Relaxed point defects in CoSi (P213)

Each is one defect in a periodic cell, named by the atoms that it adds and removes. Nearby atoms may have rearranged, and its site needn't be the most stable one. Unless it was free, the lattice is the bulk crystal's, which may come from another functional.

Sn in place of one Si atom (Co36Si35Sn), relaxed in r2SCAN:
72
Lattice="0 -4.383 -8.7661 -8.7661 0 4.383 -4.383 8.7661 0" pbc="T T T"
Co -3.742 0.643 -8.125
Si -1.492 -3.693 -7.249
Co -5.014 2.829 -7.208
Si -3.689 -2.861 -5.875
Co -7.216 -0.635 -5.939
Co -2.827 -0.626 -5.927
Si -8.071 1.5 -5.88
Si -3.698 1.504 -5.883
Co -7.203 3.75 -5.917
Si -5.068 -0.678 -5.078
Si -9.457 3.697 -5.051
Si -5.069 3.693 -5.063
Co -5.945 -2.838 -5.03
Co -1.548 -2.832 -5.018
Co -10.329 1.546 -5.011
Co -5.933 1.556 -5.032
Co -8.139 0.647 -3.755
Co -8.121 5.013 -3.756
Co -8.128 -3.752 -3.747
Si -7.277 -1.513 -3.72
Si -2.866 -1.502 -3.707
Co -3.749 0.643 -3.733
Si -11.644 2.871 -3.697
Si -7.263 2.874 -3.699
Si -2.878 2.875 -3.699
Co -3.756 5.003 -3.734
Co -5.023 -1.605 -2.939
Si -10.273 0.685 -2.873
Si -5.927 0.698 -2.917
Si -1.486 0.695 -2.886
Si -10.282 5.045 -2.889
Si -5.89 5.064 -2.879
Co -9.413 -1.553 -2.843
Co -0.638 -1.564 -2.83
Co -9.411 2.827 -2.833
Co -5.024 2.825 -2.824
Co -7.321 -0.639 -1.606
Co -2.742 -0.63 -1.583
Co -11.613 3.726 -1.558
Co -7.215 3.743 -1.563
Co -2.825 3.749 -1.551
Si -8.092 1.516 -1.506
Si -3.651 1.547 -1.505
Si -12.486 5.872 -1.511
Si -8.07 5.851 -1.544
Si -3.698 5.886 -1.502
Si -9.461 -0.685 -0.683
Sn -5.071 -0.688 -0.689
Si -9.452 3.686 -0.687
Si -5.063 3.72 -0.688
Si -5.047 8.075 -0.682
Co -10.319 1.553 -0.634
Co -5.966 1.641 -0.631
Co -1.531 1.561 -0.635
Co -10.373 5.826 -0.64
Co -5.939 5.94 -0.64
Co -8.116 0.636 0.638
Co -8.127 5.034 0.634
Co -3.676 0.708 0.706
Si -7.269 2.898 0.693
Si -2.863 2.896 0.693
Si -11.683 7.221 0.695
Si -7.219 7.261 0.73
Si -5.89 0.731 1.543
Si -10.272 5.059 1.515
Si -5.887 5.07 1.504
Co -9.401 2.834 1.551
Co -5.014 2.853 1.562
Co -9.4 7.182 1.638
Co -11.594 8.122 2.825
Si -8.083 1.503 2.873
Si -9.451 3.7 3.695
